Relaxed surfaces of Rb4Ag3Cl10 (I4/mmm)

Miller indices refer to the conventional cell with roughly a = 5.1 Å, c = 37.1 Å. A slab's termination, or an adsorbate's site, needn't be the most stable one. Unless it was free, the lattice is the bulk crystal's, which may come from another functional.

A (211) slab (15 Ag, 50 Cl and 20 Rb atoms), relaxed in r2SCAN+rVV10 with the first 36 atoms held:
85
Lattice="11.2787 0 0 3.3836 18.1125 0 0 0 28.791" pbc="T T F"
Cl 1.128 0.14 12.144
Ag 6.767 0.14 12.144
Cl 10.151 15.749 12.3
Ag 10.151 13.204 12.459
Cl 4.511 13.308 12.453
Cl 10.151 10.644 12.619
Rb 10.151 7.421 12.82
Cl 4.511 5.156 12.961
Rb 10.151 2.673 13.116
Cl 4.511 0.211 13.27
Rb 13.534 15.861 13.423
Cl 7.895 13.378 13.578
Rb 2.256 11.113 13.72
Cl 2.256 7.89 13.921
Cl 7.895 5.226 14.087
Ag 2.256 5.33 14.08
Cl 2.256 2.785 14.239
Ag 2.256 0.281 14.396
Cl 7.895 0.281 14.396
Cl 5.639 15.889 14.552
Ag 5.639 13.344 14.711
Cl 11.279 13.448 14.704
Cl 5.639 10.784 14.87
Rb 5.639 7.561 15.071
Cl 11.279 5.297 15.213
Rb 5.639 2.814 15.368
Cl 11.279 0.351 15.521
Rb 9.023 16.001 15.675
Cl 3.384 13.518 15.83
Rb 9.023 11.254 15.971
Cl 9.023 8.031 16.172
Cl 3.384 5.367 16.338
Ag 9.023 5.471 16.332
Cl 9.023 2.926 16.491
Cl 3.384 0.421 16.647
Ag 9.023 0.421 16.647
Cl 13.485 13.068 8.195
Cl 11.694 2.646 9.192
Cl 5.57 13.107 9.248
Rb 11.406 15.611 9.265
Cl 11.46 7.456 9.484
Ag 11.153 5.041 9.584
Rb 11.598 10.755 9.574
Ag 11.263 0.332 9.82
Cl 3.466 16.054 9.791
Cl 8.878 18.005 9.961
Cl 9.187 13.116 10.167
Ag 3.431 13.144 10.257
Cl 8.794 5.046 10.561
Rb 3.248 7.317 10.813
Cl 3.352 10.373 10.773
Cl 8.986 0.164 11.057
Rb 3.386 2.373 11.082
Rb 6.792 15.613 11.193
Cl 12.598 13.342 11.406
Rb 6.685 10.964 11.496
Cl 6.539 7.609 11.595
Cl 1.202 4.937 11.819
Ag 6.681 5.167 11.761
Cl 6.643 2.735 11.945
Cl 12.443 15.935 16.882
Cl 12.623 11.011 17.078
Ag 12.484 13.475 17.076
Cl 6.619 13.784 17.087
Rb 12.48 7.678 17.304
Cl 6.609 5.353 17.379
Cl 6.703 0.499 17.805
Rb 1.19 2.935 17.768
Rb 4.512 16.42 17.854
Cl 4.563 8.263 18.04
Rb 4.622 11.334 17.987
Ag 4.496 5.544 18.554
Cl 10.019 5.56 18.611
Cl 10.144 0.674 18.837
Ag 8.401 13.565 18.804
Cl 4.536 2.765 18.934
Cl 10.851 13.464 18.914
Ag 4.622 0.352 19.012
Cl 8.261 16.032 19.034
Cl 7.835 11.165 19.067
Rb 7.631 7.914 19.228
Rb 7.837 3.14 19.576
Cl 2.349 5.576 19.567
Cl 2.556 0.249 20.146
Cl 5.754 5.64 20.621

A (211) slab (15 Ag, 50 Cl and 20 Rb atoms), relaxed in r2SCAN+rVV10 with the first 31 atoms held:
85
Lattice="11.2787 0 0 3.3836 18.1125 0 0 0 27.0019" pbc="T T F"
Ag 2.256 0.281 11.481
Cl 7.895 0.281 11.481
Cl 5.639 15.889 11.637
Ag 5.639 13.344 11.796
Cl 11.279 13.448 11.789
Cl 5.639 10.784 11.955
Rb 5.639 7.561 12.157
Cl 11.279 5.297 12.298
Rb 5.639 2.814 12.453
Cl 11.279 0.351 12.606
Rb 9.023 16.001 12.76
Cl 3.384 13.518 12.915
Rb 9.023 11.254 13.056
Cl 9.023 8.031 13.257
Cl 3.384 5.367 13.423
Ag 9.023 5.471 13.417
Cl 9.023 2.926 13.576
Cl 3.384 0.421 13.732
Ag 9.023 0.421 13.732
Cl 12.407 16.03 13.888
Ag 12.407 13.485 14.047
Cl 6.767 13.589 14.041
Cl 12.407 10.924 14.207
Rb 12.407 7.702 14.408
Cl 6.767 5.437 14.549
Rb 1.128 2.954 14.704
Cl 6.767 0.492 14.858
Rb 4.511 16.142 15.011
Cl 10.151 13.659 15.166
Rb 4.511 11.394 15.308
Cl 4.511 8.171 15.509
Cl 8.958 0.104 8.083
Cl 12.254 13.178 8.327
Rb 3.198 2.749 8.411
Rb 6.612 15.767 8.634
Cl 6.6 2.837 8.764
Cl 7.164 7.616 8.77
Cl 12.122 4.982 8.942
Ag 6.719 5.251 8.961
Rb 6.731 10.785 8.955
Ag 6.82 0.172 9.089
Cl 10.027 15.684 9.058
Cl 1.213 0.173 9.153
Ag 10.121 13.248 9.373
Cl 4.59 13.259 9.43
Cl 9.964 10.781 9.619
Cl 4.345 5.345 10.005
Rb 10.274 7.497 10.086
Cl 4.64 0.225 10.159
Rb 10.171 2.512 10.25
Rb 13.457 15.853 10.366
Cl 7.968 13.413 10.506
Rb 2.207 11.236 10.812
Ag 2.149 5.399 11.115
Cl 8.004 5.161 11.21
Cl 2.124 8.012 11.245
Cl 2.294 2.78 11.465
Cl 10.146 5.478 15.551
Cl 4.48 3.078 15.728
Ag 4.451 5.592 15.695
Cl 10 0.54 16.019
Ag 4.55 0.57 15.99
Cl 7.917 16.176 15.989
Cl 7.967 10.955 16.15
Ag 7.933 13.599 16.286
Cl 13.393 13.786 16.261
Rb 7.951 7.742 16.621
Cl 2.126 5.474 16.929
Cl 2.278 0.621 16.98
Rb 7.743 3.225 16.964
Rb 11.075 16.261 17.179
Cl 5.711 13.754 17.334
Rb 11.163 11.379 17.351
Cl 5.579 5.775 17.888
Cl 11.406 8.033 17.852
Ag 11.244 5.557 18.006
Cl 5.824 0.73 18.091
Cl 11.203 3.081 18.107
Ag 11.37 0.581 18.171
Cl 9.175 13.732 18.39
Ag 3.414 13.84 18.471
Rb 3.374 8.101 18.562
Cl 3.067 11.426 18.634
Cl 14.281 16.274 18.693
Cl 9.104 5.637 19.009

A (215) slab (15 Ag, 50 Cl and 20 Rb atoms), relaxed in r2SCAN+rVV10 with the first 30 atoms held:
85
Lattice="11.2787 0 0 -5.6393 18.9366 0 0 0 26.671" pbc="T T F"
Rb 3.384 6.05 11.524
Cl -3.384 17.229 11.581
Ag 6.767 8.86 11.829
Cl 0 0.964 11.929
Cl 1.128 8.761 11.86
Cl 9.023 3.695 12.259
Rb -1.128 11.263 12.261
Rb 2.256 15.063 12.257
Cl 6.767 6.426 12.588
Ag 5.639 17.466 12.689
Cl 0 17.565 12.658
Cl 4.511 9.097 12.937
Rb 3.384 1.339 12.994
Cl 2.256 11.981 13.218
Cl 1.128 4.031 13.335
Ag 6.767 4.031 13.335
Cl 5.639 15.017 13.453
Rb -1.128 6.722 13.677
Cl 3.384 17.901 13.734
Cl 7.895 9.433 14.013
Ag 2.256 9.532 13.982
Cl 6.767 1.635 14.083
Cl 4.511 4.366 14.412
Rb 5.639 11.935 14.414
Rb -2.256 15.735 14.41
Cl 2.256 7.097 14.742
Ag 1.128 18.138 14.842
Cl -4.511 18.237 14.811
Rb 10.151 2.011 15.147
Cl 0 9.768 15.09
Cl 6.658 2.385 7.996
Cl 4.556 4.981 8.332
Cl 2.989 13.121 8.328
Rb -0.196 13.716 8.322
Cl -2.443 16.133 8.428
Cl 1.985 7.749 8.535
Rb 1.235 0.095 8.935
Ag 4.536 2.725 8.943
Cl -0.082 10.484 8.972
Ag 3.4 15.319 9.043
Cl 10.195 2.589 9.074
Cl 1.123 16.544 9.441
Rb 7.746 5.278 9.479
Cl 4.474 0.44 9.628
Ag -0.078 8.14 9.592
Cl 5.679 8.077 9.782
Cl 2.388 3.021 9.968
Rb 3.357 10.37 10.037
Cl 4.6 17.003 10.238
Cl -0.126 5.811 10.293
Rb 6.944 14.388 10.441
Ag -1.156 16.822 10.481
Cl -2.207 8.404 10.658
Rb 7.87 0.731 10.798
Ag 0.03 3.37 11.112
Cl 5.64 3.344 11.343
Cl 6.758 11.353 11.292
Cl -1.095 14.29 11.432
Cl -2.288 12.698 15.245
Cl 7.791 4.716 15.423
Cl 1.142 15.636 15.377
Ag 2.335 4.671 15.575
Rb 5.625 7.43 15.707
Cl -1.167 18.529 16.032
Ag -2.224 10.17 16.202
Rb 0.951 12.602 16.24
Cl 2.431 2.199 16.395
Cl 3.288 9.99 16.454
Cl 0.082 4.951 16.581
Rb 4.535 16.616 16.624
Cl -2.252 7.574 16.946
Cl 2.223 18.914 16.887
Rb 5.729 2.609 17.142
Ag -3.301 18.82 17.091
Cl 6.775 10.445 17.237
Ag 9 5.284 17.613
Cl 3.601 5.468 17.588
Ag 4.491 11.68 17.633
Rb 0.999 7.903 17.7
Cl -3.332 16.48 17.7
Cl 0.272 0.305 18.137
Cl -0.924 10.854 18.264
Rb -3.172 13.26 18.358
Cl 4.925 13.871 18.353
Cl 8.621 3.2 18.582

A (217) slab (15 Ag, 50 Cl and 20 Rb atoms), relaxed in r2SCAN+rVV10 with the first 44 atoms held:
85
Lattice="11.2787 0 0 1.1279 19.7262 0 0 0 28.722" pbc="T T F"
Rb 4.511 18.071 12.084
Cl 1.128 0.876 12.21
Rb 10.151 3.607 12.248
Ag 6.767 0.781 12.251
Ag 2.256 6.32 12.294
Cl 7.895 6.32 12.294
Rb 5.639 9.032 12.34
Ag 9.023 11.859 12.336
Cl 3.384 11.763 12.378
Rb 1.128 14.294 12.503
Cl 4.511 1.327 13.243
Cl 2.256 4.02 13.298
Cl 11.279 6.771 13.327
Cl 7.895 18.156 13.278
Cl 9.023 9.522 13.357
Cl 6.767 12.215 13.411
Cl 4.511 15.112 13.377
Rb 11.279 18.974 14.152
Ag 2.256 1.684 14.319
Cl 7.895 1.779 14.277
Rb 5.639 4.51 14.315
Cl 3.384 7.223 14.361
Ag 9.023 7.223 14.361
Rb 1.128 9.935 14.407
Cl 10.151 12.666 14.445
Ag 4.511 12.761 14.403
Rb 7.895 15.197 14.57
Cl 11.279 2.23 15.311
Cl 3.384 19.059 15.345
Cl 9.023 4.923 15.365
Cl 6.767 7.674 15.395
Cl 4.511 10.425 15.424
Cl 11.279 16.015 15.444
Cl 2.256 13.118 15.479
Rb 5.639 0.151 16.219
Cl 3.384 2.682 16.344
Ag 9.023 2.586 16.386
Rb 1.128 5.413 16.382
Ag 4.511 8.125 16.428
Cl 10.151 8.125 16.428
Rb 7.895 10.838 16.474
Cl 5.639 13.569 16.512
Ag 11.279 13.664 16.471
Rb 3.384 16.1 16.638
Cl 11.291 18.746 8.31
Rb 2.113 16.328 8.582
Cl 8.79 4.815 9.145
Cl 6.774 7.587 9.24
Cl 3.317 19.351 9.222
Cl 1.844 13.249 9.504
Ag 6.715 5.38 10.124
Cl 6.816 19.641 10.228
Ag 1.147 19.66 10.232
Cl 1.169 5.282 10.319
Rb 10.123 7.664 10.255
Rb 3.427 2.646 10.375
Rb 9.208 17.302 10.425
Cl 10.495 10.958 10.502
Ag 1.708 11.13 10.676
Cl 6.664 3.198 11.127
Cl 9.17 0.567 11.203
Cl 4.581 5.835 11.168
Cl 2.06 8.79 11.324
Cl 9.109 14.179 11.497
Cl 1.16 17.185 11.519
Cl 8.954 0.253 17.214
Cl 6.73 16.983 17.214
Cl 4.731 5.612 17.408
Cl 2.317 8.51 17.481
Cl 8.867 13.866 17.53
Cl 11.307 11.182 17.584
Ag 5.043 3.277 18.074
Cl 7.543 3.392 18.241
Rb 7.847 6.605 18.346
Rb 3.308 11.753 18.31
Rb 9.953 16.864 18.299
Cl 5.737 9.163 18.406
Ag 11.282 8.981 18.534
Cl 1.074 14.518 18.501
Ag 6.736 14.509 18.496
Cl 4.872 1.159 19.237
Cl 4.558 14.793 19.502
Cl 10.881 6.95 19.661
Rb 5.752 17.814 20.144
Cl 7.87 15.415 20.429

A (217) slab (15 Ag, 50 Cl and 20 Rb atoms), relaxed in r2SCAN+rVV10 with the first 26 atoms held:
85
Lattice="11.2787 0 0 1.1279 19.7262 0 0 0 26.2065" pbc="T T F"
Rb 5.639 8.877 11.26
Cl 1.128 12.739 12.035
Cl 10.151 15.637 12
Cl 4.511 1.354 12.084
Cl 2.256 4.105 12.114
Cl 9.023 9.695 12.134
Cl 7.895 18.33 12.055
Cl 11.279 6.798 12.168
Rb 4.511 13.557 12.909
Cl 2.256 16.088 13.034
Ag 2.256 1.806 13.118
Cl 7.895 1.806 13.118
Ag 7.895 15.993 13.076
Rb 11.279 18.819 13.072
Rb 5.639 4.518 13.164
Cl 3.384 7.249 13.202
Ag 9.023 7.345 13.16
Rb 1.128 9.78 13.327
Cl 7.895 13.642 14.102
Cl 5.639 16.54 14.068
Cl 3.384 19.233 14.122
Cl 11.279 2.257 14.152
Cl 9.023 5.008 14.181
Cl 6.767 7.701 14.236
Cl 4.511 10.598 14.201
Rb 11.279 14.46 14.976
Cl 11.352 2.161 7.983
Cl 8.836 4.977 8.009
Cl 3.29 19.256 8.032
Cl 6.82 7.698 8.184
Ag 0.026 0.001 8.892
Cl 11.048 14.223 8.901
Ag 6.75 5.469 8.982
Rb 2.057 11.949 9.034
Cl 1.202 5.523 9.109
Cl 6.806 19.633 9.052
Rb 3.24 2.611 9.15
Rb 9.066 17.098 9.21
Rb 10.071 7.751 9.273
Cl 6.499 11.456 9.458
Ag 5.339 13.49 9.578
Cl 3.42 14.903 9.713
Cl 9.143 0.424 9.849
Cl 6.643 3.239 9.888
Cl 1.051 17.544 9.853
Cl 4.597 5.869 9.962
Cl 2.224 9 10.283
Rb 10.167 3.615 10.879
Ag 1.087 15.127 10.892
Cl 6.799 15.188 10.918
Ag 6.801 0.896 10.996
Rb 4.5 18.01 11.02
Ag 2.306 6.482 11.057
Rb 9.089 12.728 11.073
Cl 1.117 0.915 11.206
Cl 7.889 6.293 11.275
Cl 9.02 17.045 14.957
Cl 3.282 2.719 15.119
Rb 1.1 5.41 15.065
Rb 7.829 10.606 15.173
Ag 3.345 16.829 15.177
Ag 9.112 2.694 15.262
Cl 10.119 8.148 15.335
Rb 5.602 0.004 15.405
Ag 4.551 8.204 15.354
Cl 3.431 14.298 15.95
Cl 6.885 3.1 16.261
Cl 4.546 5.725 16.324
Cl 1.055 17.39 16.286
Cl 9.191 0.312 16.369
Cl 2.216 8.428 16.528
Ag 11.577 9.848 16.664
Cl 10.421 11.885 16.786
Rb 6.843 15.556 16.948
Rb 1.215 0.785 17.045
Rb 7.83 6.179 17.002
Cl 4.438 17.776 17.133
Ag 4.506 3.516 17.225
Cl 10.387 3.691 17.185
Rb 3.597 11.371 17.208
Cl 5.88 9.098 17.35
Ag 10.176 17.812 17.263
Cl 10.074 15.58 18.043
Cl 8.089 18.328 18.234
Cl 4.152 1.502 18.358

A (215) slab (15 Ag, 50 Cl and 20 Rb atoms), relaxed in r2SCAN+rVV10 with the first 37 atoms held:
85
Lattice="11.2787 0 0 -5.6393 18.9366 0 0 0 28.8244" pbc="T T F"
Cl 9.023 3.695 12.259
Rb -1.128 11.263 12.261
Rb 2.256 15.063 12.257
Cl 6.767 6.426 12.588
Ag 5.639 17.466 12.689
Cl 0 17.565 12.658
Cl 4.511 9.097 12.937
Rb 3.384 1.339 12.994
Cl 2.256 11.981 13.218
Cl 1.128 4.031 13.335
Ag 6.767 4.031 13.335
Cl 5.639 15.017 13.453
Rb -1.128 6.722 13.677
Cl 3.384 17.901 13.734
Cl 7.895 9.433 14.013
Ag 2.256 9.532 13.982
Cl 6.767 1.635 14.083
Cl 4.511 4.366 14.412
Rb 5.639 11.935 14.414
Rb -2.256 15.735 14.41
Cl 2.256 7.097 14.742
Ag 1.128 18.138 14.842
Cl -4.511 18.237 14.811
Rb 10.151 2.011 15.147
Cl 0 9.768 15.09
Cl -2.256 12.652 15.372
Ag 2.256 4.702 15.489
Cl 7.895 4.702 15.489
Cl 1.128 15.689 15.606
Rb 5.639 7.394 15.831
Cl -1.128 18.573 15.888
Ag -2.256 10.204 16.136
Cl 2.256 2.307 16.236
Cl 3.384 10.104 16.167
Cl 0 5.038 16.566
Rb 1.128 12.606 16.568
Rb 4.511 16.407 16.564
Rb -0.092 13.657 8.614
Cl -2.215 16.093 8.572
Cl -0.148 10.43 8.979
Cl 1.085 16.636 9.558
Ag -0.132 8.145 9.767
Cl 0.406 5.72 10.018
Rb 6.949 14.459 10.525
Ag -1.092 16.824 10.586
Cl 4.568 16.831 10.584
Cl 8.761 8.321 10.671
Rb 8.01 0.637 11.074
Ag -0.002 3.515 11.085
Cl 6.708 11.147 11.142
Cl 5.504 3.269 11.269
Cl -1.109 14.23 11.6
Cl -3.226 17.353 11.609
Cl 0.066 1.15 11.735
Rb 3.411 6.059 11.765
Ag 6.679 8.78 11.808
Cl 1.171 8.674 11.907
Cl 8.932 7.732 16.824
Cl 7.849 0.019 17.05
Ag -3.312 18.88 17.086
Cl 6.643 10.374 17.172
Rb 5.703 2.719 17.265
Cl 4.551 13.386 17.291
Cl 3.379 5.429 17.482
Cl -3.425 16.477 17.628
Ag 8.998 5.346 17.705
Rb 1.141 8.135 18.062
Cl -1.234 10.819 18.337
Ag 4.52 10.839 18.318
Rb -3.531 13.292 18.282
Cl 9.234 2.821 18.378
Ag 9.576 0.411 18.754
Cl 6.672 5.662 18.834
Cl 0.782 0.573 18.937
Cl 4.618 8.262 19.22
Cl 2.32 11.194 19.33
Rb 1.132 3.802 19.431
Cl -1.179 6.198 19.749
Cl 3.833 17.096 19.672
Rb 7.875 8.728 19.791
Ag 4.522 5.972 19.87
Cl 5.872 11.559 20.332
Rb 3.691 13.948 20.343
Cl 4.424 3.666 20.392
Cl 2.451 6.412 20.914

A (213) slab (15 Ag, 50 Cl and 20 Rb atoms), relaxed in r2SCAN+rVV10 with the first 36 atoms held:
85
Lattice="11.2787 0 0 -1.1279 18.3913 0 0 0 28.7624" pbc="T T F"
Ag 4.511 1.66 12.164
Cl 10.151 1.66 12.164
Cl 2.256 6.738 12.361
Rb 0 12.743 12.384
Cl 3.384 17.585 12.626
Rb 7.895 4.293 12.819
Cl 0 9.569 12.979
Ag 3.384 15.079 13.095
Cl 9.023 15.181 13.076
Cl 2.256 1.868 13.273
Cl 5.639 6.946 13.47
Ag 0 7.048 13.45
Cl 3.384 12.557 13.567
Rb 6.767 17.834 13.727
Cl 0 4.541 13.92
Rb 3.384 9.383 14.161
Cl 1.128 15.388 14.184
Ag 0 2.075 14.381
Cl 5.639 2.075 14.381
Cl 9.023 7.153 14.578
Rb 6.767 13.158 14.602
Cl 10.151 18 14.843
Rb 3.384 4.708 15.036
Cl 6.767 9.984 15.196
Ag 10.151 15.494 15.312
Cl 4.511 15.596 15.293
Cl 9.023 2.283 15.49
Cl 1.128 7.361 15.687
Ag 6.767 7.463 15.668
Cl 10.151 12.972 15.784
Rb 2.256 18.249 15.944
Cl 6.767 4.956 16.137
Rb 10.151 9.798 16.378
Cl 7.895 15.803 16.401
Cl 1.128 2.49 16.598
Ag 6.767 2.49 16.598
Cl 8.841 8.539 8.566
Rb 8.778 11.762 8.569
Cl 6.625 14.201 8.799
Cl 9.437 3.782 9.018
Ag 8.88 6.19 9.084
Rb 4.634 17.06 9.65
Ag 9.006 1.518 9.85
Cl 10.105 14.447 9.83
Cl 3.238 1.132 10.03
Cl 6.484 6.201 10.003
Cl 7.975 17.507 10.06
Rb 4.71 12.255 10.631
Rb 1.121 3.828 10.827
Cl 4.467 8.995 10.8
Cl 2.405 14.712 10.819
Ag 7.925 14.709 10.868
Cl 6.729 1.537 11.083
Ag 4.401 6.587 11.18
Cl 10.21 6.421 11.278
Cl 7.86 11.943 11.62
Rb 0.011 17.308 11.551
Cl 4.349 4.208 11.664
Rb 7.909 8.773 11.879
Cl 5.808 15.055 12.028
Cl 4.387 7.52 16.726
Rb 2.244 13.741 16.89
Cl 5.783 18.341 17.121
Cl 2.312 10.547 17.188
Rb 10.225 5.13 17.4
Cl -0.073 16.118 17.515
Ag 5.78 15.939 17.585
Cl 4.43 2.643 17.827
Cl 7.787 7.832 17.929
Ag 2.271 7.861 17.916
Cl 5.73 13.521 17.926
Rb 10.213 0.477 18.073
Rb 5.503 10.287 18.16
Cl 2.34 5.206 18.527
Cl 7.887 3.013 18.737
Cl 3.748 16.25 18.83
Ag 2.294 2.794 18.962
Cl 0.078 8.106 18.954
Rb 5.603 5.554 19.146
Cl 2.274 0.327 19.357
Ag 1.339 16.29 19.611
Cl 0.18 2.994 20.004
Cl 3.625 8.369 20.003
Cl 1.281 13.95 20.196
Rb 1.423 10.733 20.28

A (219) slab (18 Ag, 60 Cl and 24 Rb atoms), relaxed in r2SCAN+rVV10 with the first 43 atoms held:
102
Lattice="11.2787 0 0 -3.3836 20.7324 0 0 0 29.2665" pbc="T T F"
Ag 9.023 4.424 12.193
Cl -2.256 15.917 12.207
Rb 5.639 1.984 12.27
Cl 0 13.232 12.421
Cl 2.256 10.492 12.666
Cl 4.511 7.752 12.911
Cl 6.767 5.067 13.126
Ag 6.767 16.56 13.14
Rb -1.128 19 13.063
Cl 1.128 16.469 13.191
Cl 9.023 2.188 13.449
Rb 3.384 13.748 13.425
Ag 0 11.044 13.65
Cl 5.639 11.044 13.65
Rb 7.895 8.341 13.874
Cl 2.256 19.901 13.851
Cl 10.151 5.619 14.109
Rb 1.128 3.089 14.237
Ag 4.511 5.529 14.16
Cl 4.511 17.021 14.174
Cl 6.767 14.336 14.388
Cl 9.023 11.597 14.633
Cl 0 8.857 14.878
Rb 5.639 20.104 15.03
Cl 2.256 6.172 15.092
Ag 2.256 17.664 15.107
Cl 7.895 17.574 15.157
Cl 4.511 3.292 15.416
Rb -1.128 14.852 15.392
Cl 1.128 12.149 15.617
Ag 6.767 12.149 15.617
Cl 1.128 0.273 15.817
Rb 3.384 9.445 15.841
Ag 0 6.633 16.127
Cl 5.639 6.724 16.076
Cl 0 18.126 16.141
Rb 7.895 4.193 16.203
Cl 2.256 15.441 16.355
Cl 4.511 12.701 16.6
Cl 6.767 9.961 16.845
Rb 4.511 0.476 16.997
Cl 9.023 7.276 17.059
Ag -2.256 18.769 17.073
Cl 4.668 16.412 8.138
Cl 6.712 13.726 8.249
Cl 9.094 10.844 8.475
Cl -0.109 8.231 8.768
Ag 4.596 14.244 9.112
Rb 7.981 16.623 9.231
Cl -0.99 14.251 9.334
Ag 9.056 8.798 9.617
Rb 1.011 11.379 9.587
Cl 3.411 8.746 9.761
Cl 2.431 14.648 10.019
Cl 0.101 17.613 10.126
Cl 7.731 3.365 10.24
Rb 5.751 6.287 10.16
Cl 4.481 12.096 10.156
Rb 10.088 1.118 10.538
Cl 6.9 9.33 10.533
Cl 2.012 0.395 10.615
Cl 8.988 6.737 10.819
Ag 2.261 2.705 10.954
Rb 3.385 17.683 11.033
Cl 0.045 4.033 11.184
Ag 0.098 15.395 11.18
Rb 7.933 12.606 11.262
Cl 5.678 15.319 11.365
Ag 4.546 9.938 11.589
Cl 3.489 4.567 11.825
Cl -1.144 9.972 11.804
Rb 1.103 7.321 11.86
Cl 6.634 18.895 11.857
Rb 5.61 15.929 17.235
Cl 0.126 4.3 17.409
Cl 3.272 18.626 17.456
Cl 7.783 13.281 17.567
Ag 2.319 13.231 17.683
Cl 1.094 7.871 17.906
Ag 6.676 7.77 18.094
Rb -1.172 10.593 18.066
Cl 6.717 19.157 18.097
Rb 3.378 5.473 18.207
Ag 4.504 20.491 18.317
Cl -2.235 16.406 18.38
Cl 0.076 13.755 18.612
Rb 0.07 1.342 18.728
Cl 8.153 2.065 18.659
Cl -0.959 19.829 19.038
Cl 6.676 5.53 19.127
Cl 2.331 11.035 19.131
Rb 1.009 16.845 19.083
Cl 4.352 8.458 19.269
Ag -2.271 14.321 19.542
Cl 3.591 14.436 19.495
Rb 5.688 11.61 19.652
Cl 7.764 8.903 19.947
Rb 10.072 6.541 20.026
Ag 2.187 8.889 20.172
Cl 8.639 12.471 20.923
Cl 0.076 9.434 21.043
Cl 2.087 6.715 21.128

A (116) slab (12 Ag, 40 Cl and 16 Rb atoms), relaxed in r2SCAN+rVV10 with the first 22 atoms held:
68
Lattice="7.1333 0 0 0 21.0067 0 0 0 28.1771" pbc="T T F"
Rb 3.567 11.157 11.944
Ag 0 4.354 12.061
Ag 3.567 19.19 12.554
Ag 0 13.02 13.046
Rb 3.567 6.217 13.164
Cl 0 6.561 13.368
Cl 1.783 3.356 13.543
Cl 5.35 3.356 13.543
Rb 0 0.307 13.811
Cl 3.567 0.342 13.832
Cl 1.783 18.282 14.089
Cl 5.35 18.282 14.089
Cl 0 15.214 14.345
Rb 3.567 15.25 14.366
Cl 1.783 12.201 14.634
Cl 5.35 12.201 14.634
Cl 3.567 8.995 14.809
Rb 0 9.34 15.013
Ag 3.567 2.537 15.131
Ag 0 17.373 15.623
Ag 3.567 11.203 16.116
Rb 0 4.4 16.234
Cl 1.801 0.852 8.099
Cl 6.953 19.083 8.144
Rb 3.369 18.669 8.365
Cl 5.326 15.834 8.543
Cl 1.714 15.824 8.572
Cl 3.564 12.606 8.901
Rb 7.119 13.074 8.951
Ag 7.116 0.081 9.393
Cl 3.051 8.961 9.589
Ag 3.754 6.727 9.752
Ag 3.555 14.87 9.951
Cl 5.366 5.038 10.241
Rb 0.063 7.893 10.315
Cl 1.828 5.173 10.469
Cl 7.122 2.088 10.697
Rb 3.435 2.154 10.839
Cl 5.315 20.308 10.767
Cl 1.817 20.016 11.131
Rb 7.101 17.075 11.17
Cl 3.598 17.035 11.301
Cl 1.809 14.037 11.584
Cl 5.337 14.04 11.587
Cl 7.085 10.766 11.744
Cl 3.519 4.791 16.433
Cl 1.77 1.517 16.59
Cl 5.375 1.52 16.593
Cl 0.032 19.529 16.876
Cl 5.384 16.547 17.046
Rb 3.535 19.489 17.007
Rb 7.001 13.403 17.338
Cl 1.748 16.255 17.41
Cl 3.555 13.469 17.48
Cl 5.395 10.384 17.708
Rb 3.63 7.663 17.862
Cl 1.799 10.518 17.936
Ag 7.122 0.687 18.226
Ag 0.187 8.83 18.425
Cl 6.618 6.596 18.588
Ag 3.549 15.476 18.784
Rb 3.553 2.482 19.226
Cl 7.13 2.951 19.276
Cl 1.759 20.73 19.634
Cl 5.281 20.739 19.605
Rb 6.935 17.894 19.812
Cl 3.387 17.48 20.033
Cl 5.368 14.704 20.078
